Relaxed structures from a DFT study of an adlayer of atomic O on Si-terminated C49-TiSi2(021) (axes a < c < b)

They can include metastable forms and reference structures, such as a clean host or a free molecule. Learned potentials proposed many of the starting structures, and made any amorphous part.

A slab (O18Si60Ti30), relaxed in rev-vdW-DF2 with the first 50 atoms held:
108
Lattice="11.7086 0 0 -1.6479 11.592 0 0 0 25" pbc="T T F"
Si 1.822 2.099 6
Si 10.859 4.418 6
Si 8.188 6.736 6
Si 5.517 9.055 6
Si 2.845 11.373 6
Si 8.806 2.053 6.371
Si 6.135 4.371 6.371
Si 3.464 6.689 6.371
Si 0.793 9.008 6.371
Si 9.83 11.326 6.371
Ti 7.108 0.096 7.026
Ti 4.437 2.414 7.026
Ti 1.766 4.732 7.026
Ti -0.906 7.051 7.026
Ti 8.132 9.369 7.026
Ti 11.299 2.226 7.299
Ti 8.627 4.544 7.299
Ti 5.956 6.863 7.299
Ti 3.285 9.181 7.299
Ti 0.614 11.499 7.299
Si 9.6 0.269 7.954
Si 6.929 2.587 7.954
Si 4.258 4.906 7.954
Si 1.586 7.224 7.954
Si -1.085 9.543 7.954
Si 4.876 0.222 8.325
Si 2.205 2.541 8.325
Si -0.466 4.859 8.325
Si 8.571 7.177 8.325
Si 5.9 9.496 8.325
Si 0.732 0.844 9.162
Si 9.77 3.162 9.162
Si 7.098 5.481 9.162
Si 4.427 7.799 9.162
Si 1.756 10.117 9.162
Si 7.717 0.797 9.533
Si 5.045 3.115 9.533
Si 2.374 5.434 9.533
Si -0.297 7.752 9.533
Si 8.74 10.07 9.533
Ti 3.347 1.158 10.188
Ti 0.676 3.477 10.188
Ti 9.713 5.795 10.188
Ti 7.042 8.114 10.188
Ti 4.371 10.432 10.188
Ti 10.209 0.97 10.46
Ti 7.538 3.289 10.46
Ti 4.866 5.607 10.46
Ti 2.195 7.926 10.46
Ti -0.476 10.244 10.46
Si 5.843 1.334 11.158
Si 3.204 3.655 11.203
Si 0.505 6.004 11.243
Si 9.524 8.325 11.156
Si 6.858 10.629 11.256
Si 1.142 1.293 11.444
Si 7.501 5.917 11.403
Si 2.07 10.487 11.446
Si 10.146 3.605 11.47
Si 4.726 8.202 11.491
Si 6.024 4.212 12.321
Si 9.772 11.185 12.328
Si 8.706 1.969 12.507
Si 3.156 6.5 12.463
Si 3.946 1.824 12.645
Si 0.618 8.693 12.614
Si 1.297 4.207 12.724
Si 10.237 6.555 12.679
Si 7.612 8.731 12.658
Si 4.88 11.081 12.964
Ti 5.934 6.716 13.123
Ti 11.346 2.207 13.183
Ti 8.551 4.636 13.202
Ti 3.098 9.104 13.241
Ti 0.615 11.467 13.204
Ti 6.342 2.047 13.656
Ti 9.885 8.994 13.843
Ti 7.761 11.365 13.896
Ti 4.024 4.121 13.98
Si 11.025 4.632 14.262
O 5.934 10.423 14.334
O 7.422 6.07 14.513
Si 4.538 0.034 14.632
Si 3.993 7.011 14.723
Si 5.805 8.775 14.661
Si 0.267 0.131 14.777
Si 2.117 1.8 14.826
Si 9.177 2.484 14.856
Ti 1.153 7.062 15.08
O 4.137 8.715 15.097
Si 1.035 10.019 15.149
O 5.52 1.232 15.166
O 2.906 3.156 15.231
O 10.684 3.165 15.157
O 9.178 10.582 15.155
O 8.114 3.714 15.33
O 0.032 5.642 15.343
O 8.823 1.036 15.415
O 9.324 7.807 15.378
O 5.507 4.304 15.472
Si 6.972 4.866 15.699
O 2.777 6.504 15.729
Si 7.907 7.215 15.78
O 0.925 1.23 15.906
O 0.574 8.62 15.884
O 2.348 10.69 15.947
O 6.766 8.383 15.958
O 7.549 5.942 16.836

A slab (O18Si60Ti30), relaxed in rev-vdW-DF2 with the first 50 atoms held:
108
Lattice="11.7086 0 0 -1.6479 11.592 0 0 0 25" pbc="T T F"
Si 1.822 2.099 6
Si 10.859 4.418 6
Si 8.188 6.736 6
Si 5.517 9.055 6
Si 2.845 11.373 6
Si 8.806 2.053 6.371
Si 6.135 4.371 6.371
Si 3.464 6.689 6.371
Si 0.793 9.008 6.371
Si 9.83 11.326 6.371
Ti 7.108 0.096 7.026
Ti 4.437 2.414 7.026
Ti 1.766 4.732 7.026
Ti -0.906 7.051 7.026
Ti 8.132 9.369 7.026
Ti 11.299 2.226 7.299
Ti 8.627 4.544 7.299
Ti 5.956 6.863 7.299
Ti 3.285 9.181 7.299
Ti 0.614 11.499 7.299
Si 9.6 0.269 7.954
Si 6.929 2.587 7.954
Si 4.258 4.906 7.954
Si 1.586 7.224 7.954
Si -1.085 9.543 7.954
Si 4.876 0.222 8.325
Si 2.205 2.541 8.325
Si -0.466 4.859 8.325
Si 8.571 7.177 8.325
Si 5.9 9.496 8.325
Si 0.732 0.844 9.162
Si 9.77 3.162 9.162
Si 7.098 5.481 9.162
Si 4.427 7.799 9.162
Si 1.756 10.117 9.162
Si 7.717 0.797 9.533
Si 5.045 3.115 9.533
Si 2.374 5.434 9.533
Si -0.297 7.752 9.533
Si 8.74 10.07 9.533
Ti 3.347 1.158 10.188
Ti 0.676 3.477 10.188
Ti 9.713 5.795 10.188
Ti 7.042 8.114 10.188
Ti 4.371 10.432 10.188
Ti 10.209 0.97 10.46
Ti 7.538 3.289 10.46
Ti 4.866 5.607 10.46
Ti 2.195 7.926 10.46
Ti -0.476 10.244 10.46
Si 3.169 3.673 11.145
Si 5.896 1.378 11.218
Si 0.482 5.971 11.227
Si 9.519 8.286 11.207
Si 6.866 10.598 11.256
Si 1.129 1.286 11.42
Si 7.413 5.85 11.447
Si 2.136 10.577 11.448
Si 10.106 3.545 11.485
Si 4.816 8.284 11.495
Si 3.348 6.582 12.428
Si 0.695 8.899 12.406
Si 9.729 11.175 12.372
Si 6.046 3.967 12.463
Si 4.001 1.918 12.62
Si 8.573 1.93 12.623
Si 1.306 4.148 12.69
Si 10.265 6.417 12.738
Si 7.599 8.729 12.709
Si 4.914 11.144 12.72
Ti 2.272 0.033 13.169
Ti -0.3 2.193 13.204
Ti 5.908 6.759 13.206
Ti 3.257 9.265 13.239
Ti 8.544 4.529 13.297
Ti 3.701 4.305 13.695
Ti 1.126 6.719 13.891
Ti 10.085 8.795 13.853
Ti 7.596 11.17 13.924
Si -0.59 4.645 14.332
O 7.425 5.968 14.564
Si 2.858 11.569 14.632
Si 0.931 9.487 14.755
Si 9.677 2.579 14.871
O -0.425 10.512 14.913
Si 0.112 0.31 15.037
Si 2.023 2.024 14.992
Si 3.876 7.136 14.988
Si 5.946 8.748 14.994
O 6.291 10.338 15.045
Ti 6.869 2.169 15.085
O 4.934 5.728 15.124
O 3.103 0.726 15.173
O 2.866 3.399 15.199
O 9.517 4.278 15.171
O 0.258 8.076 15.169
O 2.434 6.509 15.34
O 2.424 9.996 15.343
O 5.701 0.801 15.403
O 9.248 7.888 15.396
O 8.826 11.1 15.443
Si 7.745 7.416 15.661
O 8.51 1.823 15.79
Si 6.43 5.305 15.795
O 6.415 3.73 16.01
O 4.604 8.276 15.954
O 0.864 1.4 16.076
O 7.093 6.364 16.862

A slab (O20Si60Ti30), relaxed in rev-vdW-DF2 with the first 50 atoms held:
110
Lattice="11.7086 0 0 -1.6479 11.592 0 0 0 25" pbc="T T F"
Si 1.822 2.099 6
Si 10.859 4.418 6
Si 8.188 6.736 6
Si 5.517 9.055 6
Si 2.845 11.373 6
Si 8.806 2.053 6.371
Si 6.135 4.371 6.371
Si 3.464 6.689 6.371
Si 0.793 9.008 6.371
Si 9.83 11.326 6.371
Ti 7.108 0.096 7.026
Ti 4.437 2.414 7.026
Ti 1.766 4.732 7.026
Ti -0.906 7.051 7.026
Ti 8.132 9.369 7.026
Ti 11.299 2.226 7.299
Ti 8.627 4.544 7.299
Ti 5.956 6.863 7.299
Ti 3.285 9.181 7.299
Ti 0.614 11.499 7.299
Si 9.6 0.269 7.954
Si 6.929 2.587 7.954
Si 4.258 4.906 7.954
Si 1.586 7.224 7.954
Si -1.085 9.543 7.954
Si 4.876 0.222 8.325
Si 2.205 2.541 8.325
Si -0.466 4.859 8.325
Si 8.571 7.177 8.325
Si 5.9 9.496 8.325
Si 0.732 0.844 9.162
Si 9.77 3.162 9.162
Si 7.098 5.481 9.162
Si 4.427 7.799 9.162
Si 1.756 10.117 9.162
Si 7.717 0.797 9.533
Si 5.045 3.115 9.533
Si 2.374 5.434 9.533
Si -0.297 7.752 9.533
Si 8.74 10.07 9.533
Ti 3.347 1.158 10.188
Ti 0.676 3.477 10.188
Ti 9.713 5.795 10.188
Ti 7.042 8.114 10.188
Ti 4.371 10.432 10.188
Ti 10.209 0.97 10.46
Ti 7.538 3.289 10.46
Ti 4.866 5.607 10.46
Ti 2.195 7.926 10.46
Ti -0.476 10.244 10.46
Si 5.831 1.328 11.148
Si 9.499 8.337 11.11
Si 3.202 3.662 11.193
Si 6.866 10.644 11.242
Si 0.524 5.956 11.272
Si 1.143 1.273 11.445
Si 7.499 5.87 11.357
Si 10.119 3.57 11.482
Si 4.766 8.289 11.528
Si 2.109 10.496 11.456
Si 5.963 4.224 12.366
Si 3.373 6.55 12.393
Si 0.568 8.841 12.413
Si 9.803 11.251 12.416
Si 8.667 1.901 12.527
Si 3.935 1.81 12.636
Si 7.661 8.781 12.648
Si 10.32 6.611 12.706
Si 1.31 4.106 12.774
Si 4.779 11.051 12.962
Ti 6.1 6.76 13.082
Ti 11.324 2.159 13.187
Ti 8.422 4.543 13.158
Ti 0.635 11.422 13.22
Ti 2.993 9.092 13.368
Ti 6.27 2.018 13.65
Ti 9.958 8.996 13.742
Ti 3.831 4.281 14.023
O 10.074 5.422 13.995
Ti 7.791 11.319 14.018
Ti 1.582 6.545 14.279
O 5.92 10.448 14.288
Si -0.34 4.48 14.517
O 7.484 6.11 14.49
Si 4.239 6.98 14.639
Si 5.887 8.795 14.637
Si 4.399 0.132 14.734
Si 1.937 1.813 14.785
Si 9.112 2.486 14.85
O 1.609 8.327 15.065
O 5.447 1.313 15.188
O 2.845 3.101 15.2
O 10.647 3.113 15.181
O 4.241 8.625 15.151
O 9.229 10.691 15.152
O 8.095 3.73 15.339
O 3.129 5.958 15.308
O 9.429 7.873 15.308
O 0.486 5.495 15.445
Si 1.168 9.884 15.397
Si -0.917 11.204 15.38
O 8.877 1.027 15.451
O 5.51 4.463 15.526
Si 6.999 4.939 15.711
Si 8.026 7.259 15.733
O 6.891 8.441 15.908
O 0.922 1.166 15.986
O 2.481 10.708 16.04
O -0.166 10.062 16.366
O 7.673 6.011 16.808

A slab (O20Si60Ti30), relaxed in rev-vdW-DF2 with the first 50 atoms held:
110
Lattice="11.7086 0 0 -1.6479 11.592 0 0 0 25" pbc="T T F"
Si 1.822 2.099 6
Si 10.859 4.418 6
Si 8.188 6.736 6
Si 5.517 9.055 6
Si 2.845 11.373 6
Si 8.806 2.053 6.371
Si 6.135 4.371 6.371
Si 3.464 6.689 6.371
Si 0.793 9.008 6.371
Si 9.83 11.326 6.371
Ti 7.108 0.096 7.026
Ti 4.437 2.414 7.026
Ti 1.766 4.732 7.026
Ti -0.906 7.051 7.026
Ti 8.132 9.369 7.026
Ti 11.299 2.226 7.299
Ti 8.627 4.544 7.299
Ti 5.956 6.863 7.299
Ti 3.285 9.181 7.299
Ti 0.614 11.499 7.299
Si 9.6 0.269 7.954
Si 6.929 2.587 7.954
Si 4.258 4.906 7.954
Si 1.586 7.224 7.954
Si -1.085 9.543 7.954
Si 4.876 0.222 8.325
Si 2.205 2.541 8.325
Si -0.466 4.859 8.325
Si 8.571 7.177 8.325
Si 5.9 9.496 8.325
Si 0.732 0.844 9.162
Si 9.77 3.162 9.162
Si 7.098 5.481 9.162
Si 4.427 7.799 9.162
Si 1.756 10.117 9.162
Si 7.717 0.797 9.533
Si 5.045 3.115 9.533
Si 2.374 5.434 9.533
Si -0.297 7.752 9.533
Si 8.74 10.07 9.533
Ti 3.347 1.158 10.188
Ti 0.676 3.477 10.188
Ti 9.713 5.795 10.188
Ti 7.042 8.114 10.188
Ti 4.371 10.432 10.188
Ti 10.209 0.97 10.46
Ti 7.538 3.289 10.46
Ti 4.866 5.607 10.46
Ti 2.195 7.926 10.46
Ti -0.476 10.244 10.46
Si 9.481 8.357 11.13
Si 5.834 1.331 11.151
Si 3.208 3.651 11.199
Si 0.55 5.927 11.186
Si 6.857 10.634 11.246
Si 1.128 1.255 11.439
Si 7.47 5.886 11.381
Si 2.15 10.547 11.439
Si 10.114 3.572 11.481
Si 4.745 8.278 11.528
Si 5.988 4.196 12.334
Si 3.389 6.508 12.413
Si 0.559 8.922 12.401
Si 9.787 11.228 12.412
Si 8.665 1.912 12.529
Si 3.93 1.802 12.645
Si 10.306 6.5 12.601
Si 1.277 4.094 12.704
Si 7.619 8.726 12.694
Si 4.775 11.051 12.949
Ti 5.998 6.725 13.107
Ti 11.341 2.183 13.183
Ti 8.417 4.534 13.171
Ti 0.612 11.408 13.209
O -0.455 7.733 13.444
Ti 2.944 9.097 13.37
Ti 6.271 2.015 13.65
Ti 7.712 11.328 13.93
Ti 3.95 4.163 14.018
O 10.091 5.496 14.002
Ti 1.433 6.71 14.101
Ti 9.716 9.051 14.065
O 5.883 10.406 14.271
Si -0.311 4.517 14.489
O 7.367 6.067 14.545
Si 5.744 8.746 14.637
Si 4.387 0.109 14.741
Si 1.896 1.86 14.725
Si 3.935 6.899 14.706
Si 9.137 2.509 14.854
O 1.556 8.385 15.086
O 4.116 8.671 15.087
O 5.448 1.277 15.184
O 2.831 3.133 15.174
O 10.663 3.176 15.186
O 9.18 10.709 15.165
O 8.901 1.043 15.428
O 8.133 3.745 15.391
O 0.62 5.508 15.355
Si 1.11 9.931 15.412
Si -0.954 11.266 15.363
O 5.488 4.234 15.451
O 9.219 7.835 15.476
Si 6.928 4.84 15.709
Si 7.79 7.202 15.828
O 0.87 1.23 15.945
O 6.678 8.39 15.973
O 2.392 10.769 16.089
O -0.249 10.101 16.36
O 7.437 5.931 16.87

A slab (O20Si60Ti30), relaxed in rev-vdW-DF2 with the first 50 atoms held:
110
Lattice="11.7086 0 0 -1.6479 11.592 0 0 0 25" pbc="T T F"
Si 1.822 2.099 6
Si 10.859 4.418 6
Si 8.188 6.736 6
Si 5.517 9.055 6
Si 2.845 11.373 6
Si 8.806 2.053 6.371
Si 6.135 4.371 6.371
Si 3.464 6.689 6.371
Si 0.793 9.008 6.371
Si 9.83 11.326 6.371
Ti 7.108 0.096 7.026
Ti 4.437 2.414 7.026
Ti 1.766 4.732 7.026
Ti -0.906 7.051 7.026
Ti 8.132 9.369 7.026
Ti 11.299 2.226 7.299
Ti 8.627 4.544 7.299
Ti 5.956 6.863 7.299
Ti 3.285 9.181 7.299
Ti 0.614 11.499 7.299
Si 9.6 0.269 7.954
Si 6.929 2.587 7.954
Si 4.258 4.906 7.954
Si 1.586 7.224 7.954
Si -1.085 9.543 7.954
Si 4.876 0.222 8.325
Si 2.205 2.541 8.325
Si -0.466 4.859 8.325
Si 8.571 7.177 8.325
Si 5.9 9.496 8.325
Si 0.732 0.844 9.162
Si 9.77 3.162 9.162
Si 7.098 5.481 9.162
Si 4.427 7.799 9.162
Si 1.756 10.117 9.162
Si 7.717 0.797 9.533
Si 5.045 3.115 9.533
Si 2.374 5.434 9.533
Si -0.297 7.752 9.533
Si 8.74 10.07 9.533
Ti 3.347 1.158 10.188
Ti 0.676 3.477 10.188
Ti 9.713 5.795 10.188
Ti 7.042 8.114 10.188
Ti 4.371 10.432 10.188
Ti 10.209 0.97 10.46
Ti 7.538 3.289 10.46
Ti 4.866 5.607 10.46
Ti 2.195 7.926 10.46
Ti -0.476 10.244 10.46
Si 9.488 8.319 11.112
Si 5.848 1.327 11.164
Si 3.2 3.66 11.192
Si 6.833 10.642 11.242
Si 0.53 5.96 11.287
Si 1.133 1.268 11.44
Si 7.468 5.862 11.362
Si 10.142 3.597 11.486
Si 4.757 8.286 11.515
Si 2.111 10.525 11.452
Si 8.7 1.968 12.443
Si 5.96 4.178 12.414
Si 3.36 6.542 12.379
Si 0.602 8.816 12.399
Si 9.738 11.184 12.4
Si 3.961 1.824 12.638
Si 10.305 6.586 12.707
Si 7.651 8.804 12.664
Si 1.314 4.097 12.79
Si 4.772 11.036 12.931
Ti 6.066 6.778 13.096
Ti 11.37 2.151 13.22
Ti 8.404 4.566 13.177
Ti 0.639 11.487 13.201
Ti 2.986 9.101 13.337
Ti 10.004 8.911 13.721
Ti 6.377 1.877 13.75
Ti 7.557 11.443 13.85
Ti 3.819 4.329 14.04
O 10.051 5.428 14.028
Ti 1.527 6.475 14.217
O 5.835 10.43 14.314
Si -0.414 4.404 14.544
O 7.454 6.2 14.506
Si 4.175 7.011 14.631
Si 5.823 8.798 14.668
Si 1.91 1.946 14.788
Si 8.975 2.579 14.78
Si 4.126 0.268 14.928
Si 0.176 0.075 15.046
O -0.46 10.245 15.107
O 8.223 1.215 15.165
O 1.472 8.229 15.197
O 4.155 8.654 15.168
Si 1.18 9.81 15.168
O 5.364 1.238 15.281
O 2.894 3.145 15.265
O 10.522 3.059 15.255
O 8.084 3.885 15.344
O 3.081 5.962 15.282
O 9.398 7.96 15.344
O 0.472 5.405 15.431
O 8.769 11.075 15.351
O 5.47 4.566 15.573
Si 6.962 5.037 15.733
Si 7.989 7.335 15.753
O 6.837 8.493 15.937
O 0.946 1.203 16.001
O 2.032 10.804 16.192
O 7.643 6.1 16.834

A slab (O20Si60Ti30), relaxed in rev-vdW-DF2 with the first 50 atoms held:
110
Lattice="11.7086 0 0 -1.6479 11.592 0 0 0 25" pbc="T T F"
Si 1.822 2.099 6
Si 10.859 4.418 6
Si 8.188 6.736 6
Si 5.517 9.055 6
Si 2.845 11.373 6
Si 8.806 2.053 6.371
Si 6.135 4.371 6.371
Si 3.464 6.689 6.371
Si 0.793 9.008 6.371
Si 9.83 11.326 6.371
Ti 7.108 0.096 7.026
Ti 4.437 2.414 7.026
Ti 1.766 4.732 7.026
Ti -0.906 7.051 7.026
Ti 8.132 9.369 7.026
Ti 11.299 2.226 7.299
Ti 8.627 4.544 7.299
Ti 5.956 6.863 7.299
Ti 3.285 9.181 7.299
Ti 0.614 11.499 7.299
Si 9.6 0.269 7.954
Si 6.929 2.587 7.954
Si 4.258 4.906 7.954
Si 1.586 7.224 7.954
Si -1.085 9.543 7.954
Si 4.876 0.222 8.325
Si 2.205 2.541 8.325
Si -0.466 4.859 8.325
Si 8.571 7.177 8.325
Si 5.9 9.496 8.325
Si 0.732 0.844 9.162
Si 9.77 3.162 9.162
Si 7.098 5.481 9.162
Si 4.427 7.799 9.162
Si 1.756 10.117 9.162
Si 7.717 0.797 9.533
Si 5.045 3.115 9.533
Si 2.374 5.434 9.533
Si -0.297 7.752 9.533
Si 8.74 10.07 9.533
Ti 3.347 1.158 10.188
Ti 0.676 3.477 10.188
Ti 9.713 5.795 10.188
Ti 7.042 8.114 10.188
Ti 4.371 10.432 10.188
Ti 10.209 0.97 10.46
Ti 7.538 3.289 10.46
Ti 4.866 5.607 10.46
Ti 2.195 7.926 10.46
Ti -0.476 10.244 10.46
Si 5.864 1.317 11.139
Si 9.504 8.319 11.135
Si 3.164 3.683 11.203
Si 0.496 6.02 11.212
Si 6.844 10.634 11.24
Si 7.503 5.908 11.393
Si 2.089 10.476 11.431
Si 1.149 1.276 11.457
Si 10.166 3.596 11.476
Si 4.693 8.215 11.524
Si 9.672 11.168 12.295
Si 6.056 4.234 12.368
Si 8.709 2.003 12.518
Si 3.154 6.514 12.498
Si 0.587 8.565 12.457
Si 4.015 1.928 12.656
Si 1.251 4.211 12.702
Si 10.299 6.608 12.677
Si 7.614 8.787 12.654
Si 4.78 11.097 12.94
Ti 0.445 11.176 13.032
Ti 5.997 6.77 13.124
Ti -0.302 2.179 13.236
Ti 8.599 4.688 13.216
Ti 2.938 9.141 13.366
Ti 6.372 2.015 13.675
Ti 9.93 9.011 13.836
Ti 7.676 11.419 13.919
Ti 4.026 4.268 13.971
O 3.188 0.994 14.132
Si 11.02 4.629 14.315
O 5.867 10.47 14.291
O 7.477 6.151 14.518
Si 4.067 7.064 14.708
Si 5.811 8.821 14.659
Si 1.851 2.119 14.78
Si 2.899 11.569 14.844
Si 9.142 2.578 14.857
O -0.273 10.34 14.866
Si 0.253 0.134 14.967
O 5.602 1.158 15.206
O 10.695 3.134 15.203
O 2.819 3.358 15.182
O 4.171 8.739 15.187
O 9.014 10.739 15.213
Ti 1.34 6.955 15.282
Si 1.296 9.681 15.341
O 8.702 1.128 15.366
O 8.133 3.809 15.408
O 0.124 5.584 15.376
O 9.389 7.877 15.396
O 5.514 4.428 15.488
Si 6.988 4.964 15.716
O 3.006 6.343 15.758
Si 7.954 7.303 15.781
O 6.828 8.487 15.929
O 1.152 1.135 15.978
O 2.074 10.923 16.15
O 0.88 8.4 16.297
O 7.565 6.054 16.846

A slab (O23Si60Ti30), relaxed in rev-vdW-DF2 with the first 50 atoms held:
113
Lattice="11.7086 0 0 -1.6479 11.592 0 0 0 25" pbc="T T F"
Si 1.822 2.099 6
Si 10.859 4.418 6
Si 8.188 6.736 6
Si 5.517 9.055 6
Si 2.845 11.373 6
Si 8.806 2.053 6.371
Si 6.135 4.371 6.371
Si 3.464 6.689 6.371
Si 0.793 9.008 6.371
Si 9.83 11.326 6.371
Ti 7.108 0.096 7.026
Ti 4.437 2.414 7.026
Ti 1.766 4.732 7.026
Ti -0.906 7.051 7.026
Ti 8.132 9.369 7.026
Ti 11.299 2.226 7.299
Ti 8.627 4.544 7.299
Ti 5.956 6.863 7.299
Ti 3.285 9.181 7.299
Ti 0.614 11.499 7.299
Si 9.6 0.269 7.954
Si 6.929 2.587 7.954
Si 4.258 4.906 7.954
Si 1.586 7.224 7.954
Si -1.085 9.543 7.954
Si 4.876 0.222 8.325
Si 2.205 2.541 8.325
Si -0.466 4.859 8.325
Si 8.571 7.177 8.325
Si 5.9 9.496 8.325
Si 0.732 0.844 9.162
Si 9.77 3.162 9.162
Si 7.098 5.481 9.162
Si 4.427 7.799 9.162
Si 1.756 10.117 9.162
Si 7.717 0.797 9.533
Si 5.045 3.115 9.533
Si 2.374 5.434 9.533
Si -0.297 7.752 9.533
Si 8.74 10.07 9.533
Ti 3.347 1.158 10.188
Ti 0.676 3.477 10.188
Ti 9.713 5.795 10.188
Ti 7.042 8.114 10.188
Ti 4.371 10.432 10.188
Ti 10.209 0.97 10.46
Ti 7.538 3.289 10.46
Ti 4.866 5.607 10.46
Ti 2.195 7.926 10.46
Ti -0.476 10.244 10.46
Si 0.548 5.954 11.133
Si 5.854 1.301 11.215
Si 3.159 3.668 11.168
Si 9.507 8.277 11.202
Si 6.827 10.62 11.262
Si 7.484 5.863 11.409
Si 2.1 10.561 11.433
Si 1.14 1.287 11.457
Si 10.162 3.62 11.45
Si 4.693 8.223 11.514
Si 5.96 4.186 12.341
Si 9.658 11.145 12.309
Si 8.714 1.926 12.35
Si 0.677 8.713 12.416
Si 3.124 6.535 12.455
Si 3.986 1.966 12.739
Si 1.314 4.24 12.694
Si 10.48 6.407 12.719
Si 7.611 8.729 12.684
Si 4.879 11.04 12.967
Ti 5.928 6.736 13.101
Ti 0.369 11.18 13.095
Ti -0.316 2.266 13.215
Ti 8.459 4.423 13.173
Ti 2.978 9.194 13.335
O -0.253 7.575 13.636
Ti 6.545 1.939 13.824
Ti 7.519 11.424 13.845
Ti 3.865 4.269 14
O 10.054 5.417 14.041
O 3.179 0.989 14.108
Ti 9.798 9.02 14.096
O 5.904 10.318 14.372
O 7.335 6.078 14.499
Si 3.966 7.056 14.652
Si 5.768 8.695 14.736
O 10.526 1.256 14.791
Si 1.711 2.154 14.842
Si 2.829 11.527 14.843
Si 11.083 4.243 14.885
O -0.297 10.267 14.904
Si 0.141 0.112 15.02
Si 9.216 2.457 15.012
O 7.688 3.574 14.987
O 8.171 1.188 15.092
O 5.522 1.113 15.213
Ti 1.196 6.851 15.235
O 4.112 8.689 15.22
O 9.002 10.528 15.164
O 2.763 3.308 15.263
Si 1.28 9.626 15.344
O 9.28 7.741 15.436
O 5.272 4.492 15.508
Si 6.808 4.847 15.616
O 2.907 6.28 15.645
O 0.283 5.351 15.684
Si 7.853 7.109 15.807
O 1.135 1.055 15.995
O 10.028 3.526 16
O 6.741 8.29 16.027
O 2.026 10.875 16.161
O 0.882 8.315 16.274
O 7.535 5.785 16.797

A slab (O23Si60Ti30), relaxed in rev-vdW-DF2 with the first 50 atoms held:
113
Lattice="11.7086 0 0 -1.6479 11.592 0 0 0 25" pbc="T T F"
Si 1.822 2.099 6
Si 10.859 4.418 6
Si 8.188 6.736 6
Si 5.517 9.055 6
Si 2.845 11.373 6
Si 8.806 2.053 6.371
Si 6.135 4.371 6.371
Si 3.464 6.689 6.371
Si 0.793 9.008 6.371
Si 9.83 11.326 6.371
Ti 7.108 0.096 7.026
Ti 4.437 2.414 7.026
Ti 1.766 4.732 7.026
Ti -0.906 7.051 7.026
Ti 8.132 9.369 7.026
Ti 11.299 2.226 7.299
Ti 8.627 4.544 7.299
Ti 5.956 6.863 7.299
Ti 3.285 9.181 7.299
Ti 0.614 11.499 7.299
Si 9.6 0.269 7.954
Si 6.929 2.587 7.954
Si 4.258 4.906 7.954
Si 1.586 7.224 7.954
Si -1.085 9.543 7.954
Si 4.876 0.222 8.325
Si 2.205 2.541 8.325
Si -0.466 4.859 8.325
Si 8.571 7.177 8.325
Si 5.9 9.496 8.325
Si 0.732 0.844 9.162
Si 9.77 3.162 9.162
Si 7.098 5.481 9.162
Si 4.427 7.799 9.162
Si 1.756 10.117 9.162
Si 7.717 0.797 9.533
Si 5.045 3.115 9.533
Si 2.374 5.434 9.533
Si -0.297 7.752 9.533
Si 8.74 10.07 9.533
Ti 3.347 1.158 10.188
Ti 0.676 3.477 10.188
Ti 9.713 5.795 10.188
Ti 7.042 8.114 10.188
Ti 4.371 10.432 10.188
Ti 10.209 0.97 10.46
Ti 7.538 3.289 10.46
Ti 4.866 5.607 10.46
Ti 2.195 7.926 10.46
Ti -0.476 10.244 10.46
Si 5.855 1.324 11.148
Si 0.554 5.935 11.133
Si 9.498 8.326 11.133
Si 3.19 3.686 11.167
Si 6.864 10.625 11.248
Si 1.118 1.186 11.408
Si 7.482 5.842 11.361
Si 10.087 3.566 11.464
Si 4.741 8.262 11.536
Si 2.121 10.574 11.493
Si 9.719 11.15 12.32
Si 5.941 4.196 12.38
Si 3.292 6.547 12.434
Si 0.606 8.836 12.438
Si 8.645 1.849 12.517
Si 4.004 1.939 12.608
Si 10.346 6.465 12.607
Si 7.676 8.755 12.684
Si 1.291 4.243 12.76
Si 4.786 11.061 12.971
Ti 11.309 2.121 13.131
Ti 6.082 6.729 13.077
Ti 8.407 4.488 13.157
Ti 0.512 11.31 13.349
O -0.336 7.606 13.45
Ti 2.969 9.112 13.407
Ti 6.318 1.978 13.682
O 10.086 5.435 13.979
Ti 9.881 9.073 13.967
Ti 7.811 11.307 14.041
O 1.164 1.55 14.103
Ti 3.829 4.254 14.059
O 5.948 10.417 14.295
Si -0.346 4.463 14.512
O 7.451 6.041 14.511
Ti 1.575 6.463 14.551
Si 4.252 6.959 14.639
Si 5.898 8.765 14.636
O 3.356 0.793 14.784
Si 9.163 2.449 14.846
Si 3.101 11.45 15.036
O 10.704 3.077 15.172
O 1.704 8.231 15.167
O 4.262 8.602 15.161
O 5.866 1.024 15.283
O 9.31 10.69 15.276
Si 2.16 1.792 15.395
O 8.176 3.701 15.372
O 3.195 5.947 15.415
O 9.362 7.814 15.381
O 8.994 0.998 15.486
O 2.758 3.258 15.48
O 5.546 4.247 15.492
O 0.429 5.406 15.569
Si 1.243 9.752 15.561
Si 6.995 4.83 15.707
Si -0.82 11.041 15.678
Si 7.949 7.179 15.771
O 6.846 8.384 15.944
O 2.511 10.548 16.319
O 1.278 0.871 16.473
O -0.125 9.768 16.527
O 7.587 5.926 16.832
